Relaxed structures: P63/mmc Hf(10-10) on Pmn21 Cu2ZnSiS4(110)

4 cells of Hf(10-10) on 1 of Cu2ZnSiS4(110), with [1-210] along [001]; the film is strained by −3.6% and −4.2% in the plane and +3.3% along its normal. The learned potential PET-MAD placed the film on the substrate, for up to three pairs of terminations. DFT then relaxed up to 6 Å on each side of the interface, with the rest of the substrate held and the rest of the film rigid, and the same atoms of each slab alone.

The interface (Cu16Hf40S32Si8Zn8), relaxed in r2SCAN+rVV10:
104
Lattice="6.0986 0 0 0 9.6847 0 0 0 46.08" pbc="T T F"
S 3.768 2.814 6.936
S 0.771 5.22 7.444
Zn 5.893 3.181 7.616
Cu 2.88 4.635 7.865
S 3.729 9.221 8.024
S 0.944 1.41 8.434
Si 3.114 1.481 8.483
Cu 5.805 9.257 8.694
S 4.022 5.851 9.333
Si 0.067 5.767 9.381
S 0.847 7.716 9.782
Cu 3.129 7.932 9.767
S 3.796 2.167 10.44
Cu 6.082 2.218 10.367
S 0.742 4.353 10.854
Zn 3.09 4.367 10.872
Zn 0.041 8.439 11.856
S 3.818 8.405 11.869
Cu 3.031 0.831 12.153
S 0.771 0.943 12.194
Cu 6.08 5.018 12.902
S 3.82 5.072 13.007
S 0.954 7.02 13.408
Si 3.094 7.062 13.36
Si 0.045 1.554 14.12
S 4.003 1.596 14.072
S 0.771 3.543 14.473
Cu 3.031 3.598 14.579
S 3.82 7.673 15.287
Cu 6.08 7.785 15.327
S 0.752 0.226 15.634
Zn 3.087 0.194 15.671
Zn 0.037 4.214 16.61
S 3.802 4.182 16.646
Cu 3.031 6.308 16.954
S 0.771 6.42 16.994
Cu 6.08 0.81 17.702
S 3.82 0.864 17.808
S 0.954 2.812 18.209
Si 3.094 2.854 18.161
Si 0.045 7.031 18.921
S 4.003 7.073 18.873
S 0.771 9.02 19.274
Cu 3.031 9.075 19.379
S 3.83 3.474 20.069
Cu 6.082 3.619 20.093
Zn 3.061 5.643 20.423
S 0.745 5.728 20.478
S 3.807 0.06 21.431
Zn 0.045 9.666 21.444
S 0.779 2.214 21.711
Cu 3.02 2.146 21.777
S 3.891 6.427 22.479
Cu 0.075 6.321 22.631
Si 3.085 8.361 22.873
S 0.972 8.346 23.132
S 4.028 3.177 23.502
Si 0.025 2.925 23.58
S 0.789 4.832 24.254
Cu 3.386 5.983 24.64
S 3.738 8.875 24.884
S 0.6 1.54 25.142
Cu 1.022 7.453 25.539
Zn 3.856 2.514 25.677
Hf 5.238 5.022 26.519
Hf 2.137 4.773 26.617
Hf 5.261 0.097 26.691
Hf 2.203 0.273 26.684
Hf 3.531 7.3 27.044
Hf 0.506 2.664 27.617
Hf 0.55 7.351 28.056
Hf 3.638 2.496 28.228
Hf 3.734 9.505 29.314
Hf 0.686 0.347 29.383
Hf 3.767 5.199 29.359
Hf 0.689 4.907 29.692
Hf 5.173 2.549 30.821
Hf 2.247 2.561 30.844
Hf 2.149 7.421 30.753
Hf 5.29 7.422 30.784
Hf 2.202 0.144 32.493
Hf 5.252 0.144 32.493
Hf 2.202 4.986 32.493
Hf 5.252 4.986 32.493
Hf 0.677 2.566 33.586
Hf 3.726 2.566 33.586
Hf 0.677 7.408 33.586
Hf 3.726 7.408 33.586
Hf 0.677 0.147 35.313
Hf 3.727 0.147 35.313
Hf 0.677 4.989 35.313
Hf 3.727 4.989 35.313
Hf 2.197 2.569 36.464
Hf 5.246 2.569 36.464
Hf 2.197 7.412 36.464
Hf 5.246 7.412 36.464
Hf 2.198 0.149 38.178
Hf 5.247 0.149 38.178
Hf 2.198 4.992 38.178
Hf 5.247 4.992 38.178
Hf 0.67 2.574 39.24
Hf 3.72 2.574 39.24
Hf 0.67 7.417 39.24
Hf 3.72 7.417 39.24

The strained slab of P63/mmc Hf(10-10) alone (Hf40), relaxed in r2SCAN+rVV10:
40
Lattice="6.0986 0 0 0 9.6847 0 0 0 25.6" pbc="T T F"
Hf 2.187 0.173 6.609
Hf 5.237 0.177 6.61
Hf 2.188 5.019 6.61
Hf 5.236 5.016 6.609
Hf 0.664 2.596 7.633
Hf 3.712 2.596 7.635
Hf 0.663 7.438 7.635
Hf 3.713 7.438 7.633
Hf 0.664 0.175 9.383
Hf 3.713 0.174 9.382
Hf 0.664 5.016 9.386
Hf 3.713 5.017 9.385
Hf 2.189 2.595 10.517
Hf 5.237 2.595 10.517
Hf 2.188 7.438 10.517
Hf 5.238 7.438 10.517
Hf 2.19 0.173 12.258
Hf 5.24 0.173 12.258
Hf 2.19 5.016 12.258
Hf 5.24 5.016 12.258
Hf 0.665 2.595 13.351
Hf 3.714 2.595 13.351
Hf 0.665 7.437 13.351
Hf 3.714 7.437 13.351
Hf 0.665 0.176 15.078
Hf 3.715 0.176 15.078
Hf 0.665 5.019 15.078
Hf 3.715 5.019 15.078
Hf 2.185 2.599 16.229
Hf 5.234 2.599 16.229
Hf 2.185 7.441 16.229
Hf 5.234 7.441 16.229
Hf 2.186 0.179 17.943
Hf 5.235 0.179 17.943
Hf 2.186 5.021 17.943
Hf 5.235 5.021 17.943
Hf 0.658 2.604 19.005
Hf 3.708 2.604 19.005
Hf 0.658 7.446 19.005
Hf 3.708 7.446 19.005
